Relaxed structures from a DFT study of these cases:
- an O vacancy with added N near the interface of amorphous SiO2 on amorphous InGaZnO4
- an O vacancy near the interface of amorphous SiO2 on amorphous InGaZnO4

They can include metastable forms and reference structures, such as a clean host or a free molecule. Learned potentials proposed many of the starting structures, and made any amorphous part.

A periodic cell (Ga20In20NO149Si35Zn20, charge +3, net moment 2 μB), relaxed in HSE06:
245
Lattice="11 0 0 0 11 0 0 0 26.3236" pbc="T T T"
N 5.107 7.176 0.13
Si 9.397 9.999 0.081
O 7.004 1.675 0.243
O 7.702 9.767 0.257
O 9.835 0.453 0.428
O 4.868 3.207 0.44
O 1.325 7.54 0.522
O 3.992 7.574 0.497
Zn 9 2.098 0.614
Zn 0.305 5.703 0.599
Ga 6.367 0.064 0.755
O 2.152 2.592 0.791
O 9.343 6.003 0.824
O 2.826 10.59 1.032
O 10.106 8.967 1.126
In 5.587 5.007 1.171
In 8.943 7.489 2.016
Ga 0.764 8.646 2.119
O 8.868 3.192 2.19
Zn 2.469 3.928 2.232
In 1.928 1.037 2.265
O 0.701 4.785 2.295
O 5.854 10.672 2.425
O 3.912 5.196 2.54
Zn 4.256 9.441 2.687
O 2.453 8.418 2.929
Ga 10.448 3.556 2.988
O 6.467 5.472 3
O 0.687 10.31 3.072
O 5.775 2.698 3.172
O 10.709 7.444 3.236
O 0.298 1.965 3.252
O 7.973 8.542 3.408
Zn 7.676 2.504 3.499
O 2.944 2.564 3.588
O 3.37 10.93 3.599
Ga 5.122 4.305 3.75
Zn 3.418 6.885 3.685
Zn 7.279 10.275 3.803
In 4.979 1.078 4.144
Zn 6.553 7.179 4.106
O 4.911 8.113 4.109
O 8.402 0.806 4.224
Zn 0.495 5.839 4.192
Ga 2.024 9.885 4.316
In 10.492 0.601 4.62
O 10.149 4.398 4.64
O 2.265 6.027 4.959
In 9.554 8.057 5.002
O 8.068 6.676 5.163
Ga 2.469 2.104 5.316
O 6.086 10.715 5.288
O 1.567 0.496 5.505
O 7.146 3.069 5.488
O 4.719 4.616 5.479
O 10.381 9.76 5.602
In 8.203 4.796 5.748
O 2.514 8.932 5.755
O 4.212 1.863 5.967
Zn 5.02 9.129 6.014
O 0.004 6.896 6.109
O 9.992 1.784 6.326
Ga 3.079 4.943 6.346
In 7.867 1.198 6.395
O 1.803 3.498 6.374
Zn 10.802 3.555 6.441
Ga 1.744 7.463 6.537
Ga 5.522 3.435 6.779
O 6.165 7.926 7.103
O 9.47 4.781 7.382
In 2.005 10.384 7.377
O 2.869 6.348 7.468
Zn 10.031 9.785 7.546
O 8.166 10.482 7.488
O 6.098 1.769 7.619
O 6.674 4.801 7.558
O 4.185 10.07 7.592
Ga 4.481 0.874 7.745
Ga 10.148 6.509 7.75
O 3.963 3.881 7.908
O 9.133 8.011 7.889
Ga 7.45 8.868 7.966
O 2.707 1.226 8.176
O 1.39 8.506 8.168
Zn 10.281 1.559 8.42
O 8.435 2.205 8.488
Ga 2.332 2.978 8.471
Zn 5.712 6.641 8.487
O 0.265 10.903 8.465
Ga 7.889 3.978 8.741
O 0.482 3.158 8.787
O 0.402 6.019 8.952
Ga 6.756 1.475 9.46
In 2.274 6.963 9.458
O 4.298 7.632 9.543
O 4.999 0.671 9.694
O 6.886 9.129 9.701
Ga 10.741 4.517 9.819
O 6.536 3.302 9.937
Zn 4.747 4.054 9.909
In 4.761 9.581 9.874
O 8.918 4.914 9.958
Zn 0.843 9.662 10.098
O 3.053 2.993 10.249
O 6.29 6.145 10.415
O 3.486 5.526 10.597
O 2.801 10.127 10.755
O 7.619 0.763 10.895
O 10.26 10.447 10.899
In 3.069 1.117 11.059
O 1.347 8.007 11.107
In 8.32 9.77 11.057
Ga 7.917 5.864 11.268
O 0.522 4.948 11.416
Ga 4.769 6.718 11.351
O 9.744 2.572 11.465
Zn 2.347 4.257 11.57
O 8.97 7.298 11.702
In 7.722 2.633 11.93
Ga 10.558 0.963 11.95
O 1.254 1.656 12.044
O 4.765 8.527 12.025
O 5.674 2.537 12.348
In 0.124 6.925 12.399
O 7.569 4.64 12.59
Zn 10.532 3.873 12.717
In 2.687 8.932 12.771
O 7.605 9.516 12.96
O 3.582 1.141 13.091
O 4.576 5.739 13.069
O 2.2 6.879 13.373
O 9.907 0.079 13.487
Si 5.098 1.552 13.534
O 2.484 4.187 13.491
Ga 5.762 9.208 13.538
O 5.927 0.159 13.615
Zn 8.525 7.897 13.595
O 10.234 5.544 13.704
O 10.417 8.424 13.734
O 1.365 10.181 13.742
In 5.936 4.235 13.925
Si 3.129 5.65 13.898
Zn 7.888 0.206 14.033
In 1.916 2.096 14.063
O 8.23 2.144 14.089
O 10.859 2.706 14.194
Si 10.848 9.914 14.187
O 6.595 7.699 14.345
O 4.075 9.221 14.487
O 5.111 2.537 14.782
Si 9.48 2.607 15.048
Si 9.768 5.524 15.252
O 8.639 6.699 15.41
O 3.453 5.691 15.473
O 9.136 4.087 15.611
O 6.388 5.281 15.552
Si 6.985 6.731 15.597
O 10.442 10.08 15.766
O 2.084 2.047 16.03
Si 4.064 9.714 16.05
O 0.033 5.832 16.183
O 5.412 10.604 16.175
O 9.761 1.615 16.282
O 7.943 10.847 16.314
O 2.775 10.558 16.48
Si 9.551 0.068 16.675
O 4.399 3.75 17.021
Si 3.606 5.129 16.987
O 6.639 7.438 16.994
Si 6.539 0.218 17.123
O 4.227 8.493 17.074
Si 2.487 1.015 17.165
O 6.327 1.801 17.339
O 2.111 4.956 17.589
Si 0.642 5.614 17.647
Si 5.256 7.508 17.826
Si 4.985 2.548 17.893
O 4.455 6.125 17.942
O 3.819 1.434 18.01
O 9.882 10.859 18.232
O 1.303 0.874 18.258
O 0.752 7.087 18.309
O 10.649 4.681 18.526
O 6.558 10.49 18.55
Si 10.942 0.762 19.085
O 10.193 2.177 19.32
O 5.405 3.159 19.346
O 5.765 8.055 19.268
O 2.793 8.235 19.616
Si 1.361 7.483 19.73
Si 10.434 3.693 19.771
Si 6.053 9.573 19.755
O 4.628 10.024 20.4
O 0.268 0.104 20.524
O 3.168 3.994 20.454
O 0.367 8.483 20.517
Si 4.759 3.915 20.592
O 1.576 6.152 20.61
O 9.196 4.232 20.708
O 0.704 3.685 20.756
O 5.25 5.449 20.804
Si 3.523 8.954 20.874
O 7.148 9.692 20.93
Si 1.889 4.674 21.128
Si 0.781 9.819 21.334
O 2.369 9.776 21.663
O 4.164 7.766 21.804
O 5.095 3.12 21.959
Si 5.102 6.476 22.026
O 6.385 0.889 22.217
Si 8.966 4.024 22.275
O 6.618 6.952 22.322
Si 7.046 10.436 22.358
O 7.672 3.146 22.567
Si 6.266 2.384 22.749
O 2.069 4.828 22.74
O 9.035 8.062 22.775
O 0.066 9.782 22.784
O 8.558 10.641 22.928
O 10.28 3.474 23.02
O 8.672 5.451 23.119
Si 7.966 6.936 23.143
Si 9.606 9.49 23.328
O 4.521 5.673 23.352
O 6.191 9.551 23.389
Si 3.082 5.172 23.922
O 5.892 2.425 24.327
Si 10.742 3.476 24.57
O 0.96 2.456 24.791
O 2.596 6.495 24.804
O 7.615 7.045 24.759
O 3.118 3.882 24.914
O 9.681 9.395 24.94
O 10.993 5.002 25.134
In 6.487 8.766 25.145
O 3.15 1.054 25.176
O 2.809 9.214 25.172
O 9.358 3.148 25.376
In 8.707 5.191 25.405
Si 2.42 2.506 25.507
Si 2.461 7.755 25.744
Si 6.132 2.875 25.835
Si 3.422 10.609 25.876
O 6.894 4.355 25.965
O 5.061 10.275 25.971
